Relaxed point defects in CaAl4S7 (Pmn21)

Each is one defect in a periodic cell, named by the atoms that it adds and removes. Nearby atoms may have rearranged, and its site needn't be the most stable one. Unless it was free, the lattice is the bulk crystal's, which may come from another functional.

One S vacancy (Al32Ca8S55, charge +2), relaxed in r2SCAN:
95
Lattice="0 -12.5269 0 0 -6.2635 12.1283 -15.1202 0 0" pbc="T T T"
S -13.327 -1.858 0.007
S -3.872 -11.476 0.136
S -7.604 -11.351 0.122
S -1.831 -7.976 0.121
S -13.406 -7.86 0.129
S -11.252 -5.064 0.124
S -2.041 -2.059 0.114
Ca -0.324 -12.458 0.201
S -11.326 -11.411 0.179
S -3.885 -5.163 0.188
S -7.585 -5.105 0.197
Ca -0.449 -5.571 0.814
Al -10.521 -12.193 2.091
Al -13.399 -2.23 2.213
Al -1.866 -8.468 2.297
Al -13.391 -7.605 2.269
Al -11.288 -5.136 2.419
Al -1.908 -2.191 2.367
Al -3.71 -11.47 2.455
Al -3.816 -5.24 2.496
S -1.672 -10.627 2.738
S -13.377 -4.396 2.801
S -0.044 -13.578 2.862
S -1.841 -4.319 3.005
S -11.396 -7.358 3.143
S -11.566 -13.761 3.198
S -3.725 -13.637 3.21
S -9.077 -11.057 3.194
S -5.658 -10.75 3.232
S -3.715 -7.424 3.187
S -0.162 -7.31 3.226
S -9.319 -4.509 3.197
S -5.761 -4.501 3.254
Ca -7.46 -6.745 4.029
Ca -7.231 -13.109 4.162
Al -9.289 -10.449 5.394
Al -5.653 -10.325 5.436
Al -9.325 -4.068 5.398
Al -11.312 -13.561 5.515
Al -3.694 -13.57 5.528
Al -11.339 -7.283 5.479
Al -3.731 -7.322 5.501
Al -5.689 -4.104 5.466
S -9.341 -8.238 5.759
S -9.306 -14.423 5.913
S -5.72 -8.174 5.993
S -5.644 -14.489 6.085
S -13.317 -14.196 6.221
S -11.223 -11.368 6.155
S -3.773 -11.386 6.234
S -13.349 -7.897 6.21
S -11.226 -5.104 6.16
S -3.794 -5.143 6.22
S -1.717 -14.267 6.253
S -7.46 -11.35 6.285
S -1.759 -8.01 6.278
S -7.536 -5.1 6.253
Ca -0.054 -11.998 7.121
Ca -0.079 -5.7 7.065
Al -13.291 -14.658 8.415
Al -13.312 -8.396 8.4
Al -11.337 -5.173 8.45
Al -1.798 -14.712 8.461
Al -3.775 -11.499 8.539
Al -11.311 -11.414 8.48
Al -1.844 -8.45 8.476
Al -3.79 -5.24 8.521
S -13.32 -10.558 8.917
S -1.807 -16.877 9.042
S -13.313 -16.83 8.966
S -1.799 -10.601 9.065
S -11.4 -7.368 9.146
S -3.691 -13.678 9.228
S -11.411 -13.595 9.21
S -3.741 -7.42 9.222
S -5.772 -17.095 9.266
S -9.381 -17.034 9.254
S -15.107 -13.693 9.287
S -5.762 -10.86 9.304
S -9.353 -10.709 9.285
S -0.015 -7.393 9.291
Ca -7.59 -6.739 10.018
Ca -7.599 -13.022 10.101
Al -9.412 -16.575 11.434
Al -11.4 -7.314 11.413
Al -5.742 -16.638 11.456
Al -3.825 -13.583 11.522
Al -11.377 -13.485 11.507
Al -5.766 -10.374 11.485
Al -9.365 -10.309 11.499
Al -3.922 -7.374 11.51
S -5.795 -14.481 12.007
S -9.439 -14.439 12.038
S -5.909 -8.205 11.98
S -9.433 -8.107 12.072

One S vacancy (Al32Ca8S55, charge -2), loosely relaxed in r2SCAN:
95
Lattice="0 -12.5269 0 0 -6.2635 12.1283 -15.1202 0 0" pbc="T T T"
S -3.924 -11.415 0.095
S -7.669 -11.34 0.059
S -1.831 -7.995 0.147
S -13.363 -7.937 0.137
S -3.897 -5.168 0.098
S -11.234 -5.142 0.111
S -1.785 -1.69 0.137
S -7.616 -5.076 0.158
S -13.092 -1.253 0.175
Ca -15.064 -11.986 1.02
Ca -0.004 -5.798 0.988
Al -11.148 -11.723 2.225
Al -13.252 -8.499 2.309
Al -1.817 -8.467 2.337
Al -1.79 -2.176 2.322
Al -13.23 -2.052 2.269
Al -3.814 -11.524 2.389
Al -11.355 -5.191 2.402
Al -3.793 -5.249 2.393
S -13.166 -10.662 2.725
S -13.357 -4.266 2.708
S -1.81 -4.352 2.848
S -1.834 -10.625 2.877
S -3.68 -13.691 3.133
S -11.44 -7.361 3.14
S -3.68 -7.413 3.14
S -15.107 -13.717 3.172
S -5.788 -10.879 3.177
S -9.309 -10.845 3.249
S -15.094 -7.512 3.155
S -5.77 -4.59 3.155
S -9.38 -4.537 3.21
S -11.395 -13.787 3.339
Ca -7.677 -13.032 4.042
Ca -7.632 -6.78 3.982
Al -5.748 -4.114 5.346
Al -3.767 -13.572 5.432
Al -9.386 -10.364 5.403
Al -5.765 -10.383 5.365
Al -3.763 -7.316 5.442
Al -9.412 -4.086 5.417
Al -11.365 -7.286 5.451
Al -11.355 -13.602 5.56
S -5.75 -14.476 5.883
S -9.376 -8.184 5.908
S -5.756 -8.207 5.872
S -9.347 -14.465 6.031
S -11.316 -5.116 6.148
S -1.78 -14.196 6.225
S -11.262 -11.401 6.23
S -3.879 -11.404 6.173
S -13.326 -7.991 6.219
S -1.772 -7.952 6.212
S -7.561 -5.122 6.159
S -3.868 -5.143 6.155
S -13.357 -14.234 6.31
S -7.56 -11.355 6.259
Ca -15.055 -12.01 7.134
Ca -15.022 -5.768 7.108
Al -1.809 -14.708 8.408
Al -13.149 -8.37 8.443
Al -1.761 -8.437 8.405
Al -13.289 -14.719 8.486
Al -3.81 -11.518 8.475
Al -11.33 -11.444 8.523
Al -11.251 -5.26 8.492
Al -3.793 -5.252 8.462
S -1.798 -16.881 8.91
S -1.819 -10.613 8.934
S -13.259 -16.877 9.007
S -9.295 -16.872 8.986
S -13.303 -10.548 8.987
S -5.778 -17.149 9.206
S -3.691 -13.691 9.198
S -11.427 -13.619 9.237
S -11.292 -7.379 9.197
S -3.649 -7.419 9.189
S -0.01 -13.723 9.296
S -5.803 -10.931 9.256
S -9.356 -10.781 9.296
S -15.064 -7.461 9.251
Ca -7.874 -6.769 10.078
Ca -7.749 -13.118 10.192
Al -9.672 -16.875 11.234
Al -5.835 -16.676 11.397
Al -5.783 -10.385 11.428
Al -11.36 -13.579 11.534
Al -3.815 -13.602 11.497
Al -9.416 -10.225 11.483
Al -3.78 -7.324 11.489
S -5.8 -14.493 11.942
S -5.766 -8.215 11.909
S -9.517 -14.688 11.987
Al -11 -6.468 12.027
S -9.331 -8.113 12.108

One S vacancy (Al32Ca8S55, charge +1, atomic moments summing to 0.4 μB), loosely relaxed in r2SCAN:
95
Lattice="0 -12.5269 0 0 -6.2635 12.1283 -15.1202 0 0" pbc="T T T"
S -2.059 -2.121 0.043
S -7.581 -11.398 0.144
S -11.244 -5.152 0.137
S -3.837 -11.472 0.151
S -13.372 -7.974 0.167
S -1.812 -7.967 0.184
S -7.563 -5.17 0.185
S -3.889 -5.163 0.173
S -11.161 -11.545 0.278
Ca -0.323 -5.606 0.921
Al -9.983 -12.413 2.104
Al -13.312 -2.172 2.238
Al -13.343 -7.791 2.312
Al -1.892 -2.161 2.297
Al -1.875 -8.452 2.368
Al -11.31 -5.158 2.433
Al -3.723 -11.439 2.482
Al -3.823 -5.202 2.478
S -0.039 -13.526 2.691
S -13.351 -4.334 2.852
S -1.766 -10.552 2.972
S -1.842 -4.284 2.984
S -3.71 -13.628 3.168
S -11.754 -13.382 3.218
S -5.694 -10.726 3.213
S -9.258 -10.622 3.237
S -11.382 -7.371 3.195
S -3.715 -7.366 3.2
S -9.34 -4.518 3.186
S -5.791 -4.512 3.223
S -0.098 -7.334 3.251
Ca -7.432 -12.925 4.029
Ca -7.528 -6.756 4.074
Al -9.335 -10.342 5.432
Al -5.708 -10.31 5.422
Al -9.373 -4.018 5.373
Al -5.747 -4.04 5.416
Al -11.388 -13.515 5.453
Al -3.745 -13.543 5.481
Al -11.34 -7.254 5.536
Al -3.772 -7.265 5.498
S -9.38 -14.375 5.854
S -5.727 -14.415 5.975
S -9.36 -8.151 5.965
S -5.746 -8.152 5.995
S -13.362 -14.203 6.244
S -1.766 -14.23 6.241
S -3.825 -11.369 6.22
S -11.254 -11.346 6.197
S -13.356 -7.901 6.237
S -11.269 -5.058 6.172
S -3.862 -5.086 6.211
S -7.576 -5.032 6.241
S -7.51 -11.309 6.287
S -1.782 -7.921 6.274
Ca -0.034 -12.009 7.114
Ca -0.036 -5.688 7.068
Al -13.323 -14.679 8.431
Al -1.826 -14.695 8.443
Al -13.28 -8.429 8.414
Al -1.88 -8.439 8.447
Al -11.323 -11.484 8.485
Al -3.802 -11.502 8.518
Al -11.33 -5.176 8.464
Al -3.813 -5.211 8.504
S -13.322 -16.853 8.996
S -1.814 -16.869 8.999
S -13.315 -10.582 8.956
S -1.819 -10.592 9.006
S -11.394 -7.37 9.147
S -11.443 -13.657 9.232
S -3.707 -13.675 9.248
S -3.754 -7.39 9.212
S -9.364 -17.055 9.254
S -5.783 -17.082 9.29
S -0.016 -13.701 9.298
S -9.339 -10.856 9.269
S -5.779 -10.858 9.292
S -0.015 -7.426 9.277
Ca -7.576 -6.777 10.021
Ca -7.558 -13.094 10.097
Al -11.293 -7.353 11.426
Al -5.723 -16.662 11.492
Al -9.411 -16.647 11.451
Al -11.353 -13.57 11.527
Al -9.355 -10.415 11.461
Al -5.771 -10.39 11.479
Al -3.916 -7.364 11.507
Al -3.804 -13.591 11.554
S -9.329 -8.23 11.946
S -9.401 -14.494 12.019
S -5.768 -14.504 12.038
S -5.892 -8.217 11.975
Ca -0.111 -6.467 12.039
S -13.167 -8.307 12.119

One Ca vacancy (Al32Ca7S56, charge -2), relaxed in r2SCAN:
95
Lattice="0 -12.5269 0 0 -6.2635 12.1283 -15.1202 0 0" pbc="T T T"
S -13.204 -2.059 0.038
S -1.914 -2.058 0.037
S -11.301 -11.43 0.139
S -7.559 -11.373 0.15
S -3.816 -11.43 0.136
S -11.224 -5.145 0.122
S -3.893 -5.144 0.121
S -13.331 -7.944 0.202
S -1.786 -7.942 0.202
S -7.559 -5.107 0.154
Ca -15.117 -5.688 1.081
Al -13.37 -2.106 2.248
Al -1.748 -2.106 2.247
Al -3.75 -11.45 2.448
Al -13.297 -8.438 2.4
Al -1.82 -8.439 2.399
Al -11.354 -5.16 2.424
Al -3.764 -5.161 2.423
Al -11.367 -11.451 2.451
S -13.312 -4.274 2.937
S -1.805 -4.275 2.936
S -11.445 -13.648 3.102
S -3.672 -13.646 3.101
S 0.001 -13.603 3.068
S -11.413 -7.324 3.142
S -3.703 -7.325 3.142
S -9.326 -10.855 3.172
S -5.792 -10.855 3.172
S -13.188 -10.484 3.163
S -1.928 -10.486 3.162
S 0.001 -7.404 3.21
S -9.344 -4.516 3.172
S -5.774 -4.518 3.171
Ca -7.559 -13.022 4
Ca -7.559 -6.736 4.004
Al -9.371 -10.355 5.35
Al -5.747 -10.355 5.349
Al -11.365 -13.553 5.385
Al -3.752 -13.553 5.385
Al -11.342 -7.282 5.427
Al -3.775 -7.281 5.426
Al -9.378 -4.064 5.361
Al -5.74 -4.064 5.36
S -9.374 -14.431 5.891
S -5.744 -14.43 5.891
S -9.355 -8.186 5.889
S -5.762 -8.186 5.887
S -13.32 -14.225 6.204
S -1.797 -14.224 6.204
S -11.226 -11.404 6.181
S -3.892 -11.404 6.179
S -7.559 -11.345 6.208
S -13.31 -7.932 6.223
S -1.807 -7.931 6.223
S -11.227 -5.12 6.182
S -7.559 -5.061 6.202
S -3.89 -5.118 6.18
Ca 0.002 -12.038 6.963
Ca -15.119 -5.772 7.058
Al -13.296 -14.705 8.394
Al -1.821 -14.704 8.393
Al -13.295 -8.437 8.412
Al -1.823 -8.436 8.411
Al -11.322 -11.518 8.475
Al -3.796 -11.519 8.473
Al -11.331 -5.24 8.482
Al -3.787 -5.24 8.481
S -13.314 -16.868 8.918
S -1.804 -16.868 8.917
S -13.313 -10.62 8.89
S -1.805 -10.62 8.888
S -11.43 -13.677 9.235
S -3.689 -13.678 9.234
S 0.001 -13.697 9.204
S 0.001 -7.458 9.235
S -11.409 -7.405 9.2
S -3.709 -7.405 9.199
S -9.361 -17.092 9.271
S -5.757 -17.092 9.271
S -9.34 -10.867 9.252
S -5.778 -10.868 9.251
Ca -7.559 -13.074 10.132
Ca -7.559 -6.765 10.075
Al -9.371 -10.357 11.439
Al -5.746 -10.357 11.438
Al -9.418 -16.669 11.48
Al -5.7 -16.669 11.479
Al -11.37 -7.357 11.529
Al -3.748 -7.357 11.528
Al -11.361 -13.579 11.551
Al -3.756 -13.578 11.55
S -9.322 -8.185 11.923
S -5.796 -8.186 11.922
S -9.376 -14.495 11.999
S -5.741 -14.495 11.998

One Ca vacancy (Al32Ca7S56, charge -1, atomic moments summing to 0.6 μB), loosely relaxed in r2SCAN:
95
Lattice="0 -12.5269 0 0 -6.2635 12.1283 -15.1202 0 0" pbc="T T T"
S -13.223 -2.005 0.048
S -1.896 -2.007 0.048
S -11.3 -11.421 0.136
S -7.559 -11.366 0.145
S -3.817 -11.421 0.135
S -11.24 -5.142 0.126
S -3.878 -5.143 0.125
S -13.331 -7.966 0.192
S -1.786 -7.964 0.191
S -7.559 -5.11 0.162
Ca 0.001 -5.756 1.032
Al -13.264 -2.17 2.245
Al -1.854 -2.171 2.246
Al -11.35 -11.447 2.445
Al -3.766 -11.448 2.444
Al -13.303 -8.454 2.389
Al -1.814 -8.454 2.388
Al -11.342 -5.184 2.43
Al -3.776 -5.186 2.429
S 0.001 -13.616 2.949
S -13.323 -4.298 2.935
S -1.795 -4.299 2.936
S -11.424 -13.647 3.114
S -3.694 -13.648 3.114
S -13.205 -10.518 3.138
S -1.91 -10.519 3.134
S -11.425 -7.343 3.145
S -3.693 -7.345 3.144
S -9.323 -10.85 3.177
S -5.793 -10.849 3.177
S 0.001 -7.416 3.204
S -9.349 -4.514 3.175
S -5.768 -4.515 3.174
Ca -7.558 -13.022 4.016
Ca -7.559 -6.738 4.007
Al -11.357 -13.542 5.41
Al -3.76 -13.541 5.409
Al -9.369 -10.349 5.359
Al -5.748 -10.349 5.358
Al -11.345 -7.288 5.434
Al -3.773 -7.288 5.433
Al -9.379 -4.066 5.368
Al -5.738 -4.066 5.367
S -9.375 -14.432 5.907
S -5.742 -14.432 5.908
S -9.356 -8.182 5.895
S -5.761 -8.181 5.895
S -13.341 -14.194 6.182
S -1.776 -14.192 6.181
S -11.235 -11.389 6.186
S -3.882 -11.389 6.185
S -7.558 -11.341 6.216
S -13.316 -7.946 6.226
S -1.802 -7.945 6.225
S -11.237 -5.12 6.175
S -7.558 -5.06 6.205
S -3.88 -5.12 6.174
Ca -15.118 -11.979 7.042
Ca 0.001 -5.779 7.066
Al -13.308 -14.699 8.381
Al -1.809 -14.699 8.38
Al -13.295 -8.432 8.415
Al -1.822 -8.432 8.414
Al -11.318 -11.512 8.481
Al -3.8 -11.511 8.48
Al -11.332 -5.228 8.476
Al -3.786 -5.228 8.474
S -13.318 -16.86 8.906
S -1.8 -16.86 8.904
S -13.3 -10.605 8.932
S -1.817 -10.605 8.931
S -11.437 -13.678 9.219
S -3.681 -13.677 9.218
S 0.001 -13.694 9.216
S 0.001 -7.455 9.249
S -11.409 -7.397 9.198
S -3.708 -7.398 9.198
S -9.36 -17.088 9.265
S -5.758 -17.09 9.264
S -9.338 -10.865 9.261
S -5.78 -10.866 9.26
Ca -7.559 -13.075 10.126
Ca -7.56 -6.763 10.067
Al -9.372 -10.364 11.447
Al -5.746 -10.363 11.446
Al -9.412 -16.657 11.469
Al -5.706 -16.657 11.469
Al -11.366 -13.581 11.538
Al -3.752 -13.581 11.536
Al -11.346 -7.33 11.512
Al -3.771 -7.329 11.512
S -9.329 -8.19 11.939
S -5.789 -8.189 11.939
S -9.38 -14.485 11.996
S -5.738 -14.485 11.994

One Al vacancy (Al31Ca8S56, charge -3), loosely relaxed in r2SCAN:
95
Lattice="0 -12.5269 0 0 -6.2635 12.1283 -15.1202 0 0" pbc="T T T"
S -3.895 -11.419 0.083
S -11.411 -11.347 0.092
S -1.774 -7.919 0.144
S -7.582 -5.092 0.117
S -3.88 -5.146 0.074
S -1.792 -1.766 0.071
S -7.653 -11.366 0.167
S -11.269 -5.149 0.174
S -13.257 -1.817 0.202
S -13.308 -7.985 0.304
Ca -15.016 -5.736 1.053
Ca -14.356 -11.792 1.255
Al -1.769 -8.43 2.345
Al -1.707 -2.151 2.259
Al -3.695 -11.523 2.382
Al -3.775 -5.23 2.387
Al -13.102 -2.157 2.432
Al -11.317 -5.228 2.503
Al -13.288 -8.515 2.554
S -1.726 -10.605 2.81
S -1.782 -4.327 2.826
S -13.294 -4.337 2.95
S -11.254 -13.674 3.148
S -3.597 -13.69 3.086
S -5.674 -10.876 3.148
S -3.674 -7.415 3.111
S -5.767 -4.62 3.099
S -15.02 -13.721 3.159
S -0.014 -7.362 3.21
S -9.311 -4.612 3.198
S -13.285 -10.518 3.263
S -11.387 -7.369 3.279
S -8.97 -10 3.374
Ca -8.006 -12.578 3.694
Ca -7.967 -7.24 4.119
Al -11.29 -13.581 5.349
Al -5.757 -10.454 5.345
Al -5.791 -4.144 5.271
Al -3.791 -13.637 5.374
Al -3.819 -7.337 5.399
Al -9.347 -4.08 5.379
Al -9.279 -10.19 5.507
Al -11.371 -7.259 5.571
S -5.767 -14.511 5.813
S -5.773 -8.286 5.889
S -9.324 -14.46 5.957
S -3.855 -11.466 6.143
S -11.153 -11.404 6.142
S -3.917 -5.176 6.146
S -1.798 -14.274 6.166
S -13.285 -14.18 6.209
S -7.545 -11.445 6.246
S -1.837 -7.988 6.193
S -13.389 -7.893 6.248
S -7.564 -5.175 6.155
S -11.264 -5.069 6.21
S -9.494 -8.139 6.392
Ca -15.076 -12.043 6.872
Ca -0.044 -5.779 7.04
Al -13.319 -14.689 8.379
Al -1.835 -14.717 8.356
Al -11.332 -11.518 8.409
Al -3.799 -11.538 8.436
Al -1.854 -8.465 8.38
Al -13.334 -8.432 8.415
Al -3.848 -5.262 8.446
Al -11.359 -5.224 8.517
S -13.373 -16.853 8.899
S -1.862 -16.881 8.897
S -13.33 -10.622 8.852
S -1.81 -10.639 8.87
S -3.709 -13.702 9.185
S -0.031 -13.687 9.172
S -5.768 -10.867 9.23
S -0.053 -7.464 9.233
S -3.728 -7.428 9.183
S -9.373 -17.072 9.251
S -5.818 -17.135 9.261
S -11.483 -13.657 9.251
S -9.389 -10.856 9.276
S -11.497 -7.386 9.251
Ca -7.623 -13.044 10.069
Ca -7.664 -6.757 10.071
Al -5.758 -10.367 11.422
Al -9.552 -16.668 11.475
Al -5.8 -16.667 11.467
Al -3.769 -13.583 11.498
Al -9.421 -10.35 11.459
Al -3.761 -7.333 11.501
Al -11.376 -13.582 11.566
Al -11.372 -7.198 11.571
S -9.379 -14.472 11.941
S -5.767 -14.481 11.937
S -9.375 -8.178 11.939
S -5.781 -8.195 11.919

One Al vacancy (Al31Ca8S56, charge -2, atomic moments summing to 0.6 μB), relaxed in r2SCAN:
95
Lattice="0 -12.5269 0 0 -6.2635 12.1283 -15.1202 0 0" pbc="T T T"
S -3.887 -11.41 0.115
S -11.406 -11.285 0.058
S -11.275 -5.148 0.14
S -7.58 -5.078 0.128
S -3.867 -5.149 0.101
S -1.788 -1.715 0.131
S -7.642 -11.356 0.176
S -13.273 -7.975 0.204
S -1.766 -7.94 0.161
S -13.269 -1.821 0.175
Ca -14.897 -12.105 0.964
Ca -15 -5.776 1.08
Al -1.765 -8.484 2.34
Al -1.767 -2.218 2.317
Al -3.711 -11.565 2.413
Al -13.211 -8.544 2.381
Al -3.778 -5.286 2.407
Al -13.149 -2.119 2.406
Al -11.309 -5.272 2.454
S -1.718 -10.664 2.816
S -1.773 -4.395 2.843
S -13.433 -10.676 2.962
S -13.242 -4.308 2.957
S -3.646 -13.731 3.127
S -11.494 -13.307 3.107
S -3.642 -7.461 3.145
S -5.759 -4.671 3.13
S -15.086 -13.763 3.164
S -5.641 -10.821 3.186
S -15.057 -7.527 3.204
S -11.398 -7.429 3.246
S -9.302 -4.695 3.153
S -8.946 -10.005 3.385
Ca -7.9 -12.55 3.711
Ca -7.885 -7.235 4.109
Al -11.354 -13.482 5.316
Al -9.366 -4.093 5.311
Al -5.795 -4.146 5.295
Al -3.798 -13.65 5.43
Al -5.735 -10.446 5.398
Al -3.797 -7.334 5.437
Al -9.243 -10.176 5.519
Al -11.366 -7.268 5.561
S -9.37 -14.428 5.723
S -5.777 -14.515 5.854
S -5.75 -8.278 5.93
S -11.155 -11.339 6.146
S -1.798 -14.283 6.204
S -13.317 -14.125 6.202
S -3.832 -11.468 6.175
S -1.811 -7.981 6.224
S -7.589 -5.15 6.15
S -3.911 -5.169 6.168
S -11.271 -5.069 6.18
S -7.528 -11.439 6.28
S -13.375 -7.921 6.256
S -9.469 -8.111 6.365
Ca -0.019 -12.034 7.022
Ca -0.023 -5.761 7.074
Al -13.301 -14.673 8.366
Al -1.825 -14.728 8.395
Al -11.32 -11.482 8.416
Al -13.309 -8.421 8.439
Al -1.834 -8.449 8.415
Al -3.787 -11.528 8.471
Al -3.837 -5.253 8.466
Al -11.327 -5.215 8.498
S -1.848 -16.889 8.943
S -13.342 -16.838 8.878
S -13.317 -10.606 8.898
S -1.809 -10.617 8.94
S -9.338 -17.067 9.22
S -3.694 -13.694 9.212
S -0.014 -13.713 9.224
S -11.435 -13.647 9.191
S -3.714 -7.421 9.207
S -5.804 -17.128 9.279
S -9.379 -10.813 9.28
S -5.749 -10.839 9.253
S -11.467 -7.372 9.254
S -0.029 -7.446 9.268
Ca -7.587 -13.012 10.067
Ca -7.654 -6.764 10.093
Al -9.525 -16.654 11.444
Al -5.748 -10.365 11.449
Al -5.794 -16.653 11.481
Al -11.322 -13.567 11.495
Al -3.763 -13.583 11.517
Al -9.415 -10.325 11.469
Al -3.772 -7.31 11.511
Al -11.376 -7.149 11.58
S -9.343 -14.457 11.914
S -5.754 -14.472 11.97
S -9.399 -8.16 11.99
S -5.763 -8.196 11.962

One interstitial S atom (Al32Ca8S57, charge -2), loosely relaxed in r2SCAN:
97
Lattice="0 -12.5269 0 0 -6.2635 12.1283 -15.1202 0 0" pbc="T T T"
S -11.22 -11.413 0.119
S -3.9 -11.411 0.12
S -7.56 -11.387 0.195
S -13.328 -7.951 0.189
S -1.793 -7.95 0.191
S -11.195 -5.159 0.178
S -3.924 -5.158 0.177
S -13.316 -1.598 0.187
S -1.804 -1.597 0.186
S -7.56 -5.096 0.251
Ca 0.001 -5.729 0.922
Ca 0 -11.972 0.957
Al -13.252 -2.129 2.344
Al -1.868 -2.128 2.344
Al -11.336 -11.461 2.4
Al -3.784 -11.459 2.4
Al -13.294 -8.376 2.402
Al -1.825 -8.376 2.404
Al -11.302 -5.208 2.451
Al -3.817 -5.208 2.451
S -1.817 -4.293 2.85
S -13.315 -10.562 2.887
S -1.804 -10.563 2.887
S -13.302 -4.294 2.852
S 0 -13.679 3.191
S -11.402 -13.61 3.184
S -3.717 -13.608 3.184
S -9.398 -10.766 3.245
S -5.723 -10.766 3.245
S -11.389 -7.358 3.19
S -3.729 -7.358 3.191
S 0.001 -7.36 3.18
S -9.346 -4.495 3.237
S -5.774 -4.499 3.238
Ca -7.561 -12.923 3.981
Ca -7.564 -6.7 4.059
Al -9.411 -10.313 5.446
Al -5.711 -10.313 5.446
Al -9.355 -4.014 5.429
Al -5.765 -4.014 5.429
Al -11.259 -13.522 5.488
Al -3.861 -13.522 5.487
Al -11.283 -7.176 5.512
Al -3.837 -7.178 5.514
S -9.262 -14.364 5.909
S -5.86 -14.363 5.908
S -9.328 -8.146 5.947
S -5.795 -8.145 5.944
Ca -0.001 -12.689 5.975
S -13.085 -14.549 6.181
S -2.035 -14.549 6.179
S -7.561 -11.304 6.218
S -13.248 -7.787 6.185
S -1.872 -7.789 6.188
S -11.285 -11.371 6.297
S -3.836 -11.371 6.296
S -11.194 -5.021 6.252
S -7.56 -5.037 6.265
S -3.926 -5.023 6.254
S -15.114 -10.3 6.932
Ca -0.003 -5.843 7.278
Al -13.661 -8.997 8.08
Al -1.449 -9.006 8.078
Al -13.303 -14.693 8.433
Al -1.819 -14.692 8.432
Al -11.254 -11.492 8.632
Al -3.867 -11.492 8.63
Al -11.284 -5.202 8.576
Al -3.838 -5.198 8.579
S -0.001 -13.521 8.915
S -13.296 -16.835 9.039
S -1.825 -16.834 9.04
S -11.37 -7.332 9.149
S -11.4 -13.709 9.244
S -3.721 -13.708 9.244
S -0.001 -7.693 9.209
S -3.761 -7.328 9.154
S -9.306 -16.916 9.283
S -5.816 -16.909 9.284
S -9.201 -10.989 9.3
S -5.92 -10.99 9.301
S -12.811 -10.365 9.597
S -2.308 -10.366 9.595
Ca -7.552 -6.722 10.054
Ca -7.561 -13.156 10.226
Al -11.336 -7.312 11.37
Al -3.785 -7.309 11.374
Al -9.362 -16.615 11.486
Al -5.758 -16.612 11.487
Al -11.343 -13.572 11.545
Al -3.777 -13.572 11.545
Al -9.344 -10.385 11.451
Al -5.776 -10.385 11.453
S -9.37 -8.22 11.971
S -5.749 -8.221 11.979
S -9.381 -14.473 12.099
S -5.739 -14.471 12.101

One interstitial S atom (Al32Ca8S57, charge -1, atomic moments summing to 0.6 μB), relaxed in r2SCAN:
97
Lattice="0 -12.5269 0 0 -6.2635 12.1283 -15.1202 0 0" pbc="T T T"
S -11.258 -11.413 0.117
S -3.863 -11.414 0.117
S -7.56 -11.369 0.179
S -13.348 -7.947 0.164
S -1.773 -7.948 0.165
S -11.207 -5.159 0.176
S -3.917 -5.163 0.18
S -7.562 -5.075 0.236
S -13.35 -1.645 0.214
S -1.769 -1.643 0.216
Ca 0 -11.987 0.955
Ca -0.002 -5.706 0.957
Al -11.336 -11.471 2.405
Al -3.784 -11.472 2.405
Al -13.302 -8.395 2.37
Al -1.817 -8.396 2.37
Al -13.255 -2.151 2.38
Al -1.865 -2.151 2.381
Al -11.308 -5.216 2.457
Al -3.812 -5.219 2.46
S -13.323 -10.578 2.886
S -1.797 -10.579 2.886
S -13.304 -4.315 2.894
S -1.817 -4.315 2.895
S 0 -13.679 3.213
S -11.395 -13.621 3.174
S -3.725 -13.622 3.175
S -9.389 -10.782 3.236
S -5.73 -10.782 3.237
S -11.408 -7.38 3.175
S -3.709 -7.382 3.18
S 0 -7.385 3.177
S -9.343 -4.527 3.237
S -5.776 -4.528 3.239
Ca -7.559 -12.955 3.997
Ca -7.559 -6.733 4.065
Al -9.417 -10.324 5.437
Al -5.702 -10.325 5.438
Al -9.357 -4.037 5.426
Al -5.757 -4.041 5.428
Al -11.265 -13.541 5.477
Al -3.855 -13.541 5.479
Al -11.313 -7.215 5.487
Al -3.802 -7.225 5.492
S -9.271 -14.387 5.917
S -5.847 -14.391 5.919
Ca -0.001 -12.615 5.985
S -9.353 -8.159 5.955
S -5.767 -8.16 5.958
S -13.124 -14.533 6.126
S -1.996 -14.535 6.127
S -7.56 -11.309 6.214
S -13.291 -7.829 6.198
S -1.825 -7.849 6.203
S -11.224 -5.056 6.223
S -3.89 -5.063 6.224
S -11.305 -11.381 6.278
S -3.815 -11.382 6.282
S -7.559 -5.065 6.262
S -15.112 -10.15 7.218
Ca -0.005 -5.762 7.196
Al -13.506 -8.674 8.308
Al -1.608 -8.689 8.317
Al -13.305 -14.661 8.375
Al -1.818 -14.66 8.376
Al -11.364 -5.213 8.53
Al -3.755 -5.214 8.533
Al -11.287 -11.478 8.61
Al -3.836 -11.476 8.616
S -0.001 -13.464 8.847
S -13.337 -16.792 9.019
S -1.784 -16.79 9.021
S -11.414 -13.688 9.226
S -3.708 -13.688 9.227
S -11.545 -7.364 9.164
S -3.573 -7.362 9.164
S -9.36 -17.073 9.277
S -5.76 -17.072 9.277
S -9.243 -10.938 9.283
S -5.885 -10.944 9.284
S 0.001 -7.461 9.299
S -12.952 -10.443 9.557
S -2.189 -10.435 9.579
Ca -7.558 -6.759 10.079
Ca -7.562 -13.102 10.21
Al -9.36 -10.375 11.446
Al -5.762 -10.377 11.446
Al -11.392 -7.319 11.421
Al -3.727 -7.322 11.42
Al -9.384 -16.636 11.467
Al -5.736 -16.636 11.467
Al -11.358 -13.574 11.529
Al -3.764 -13.575 11.53
S -9.397 -8.196 11.923
S -5.722 -8.198 11.923
S -9.387 -14.482 12.044
S -5.735 -14.483 12.045
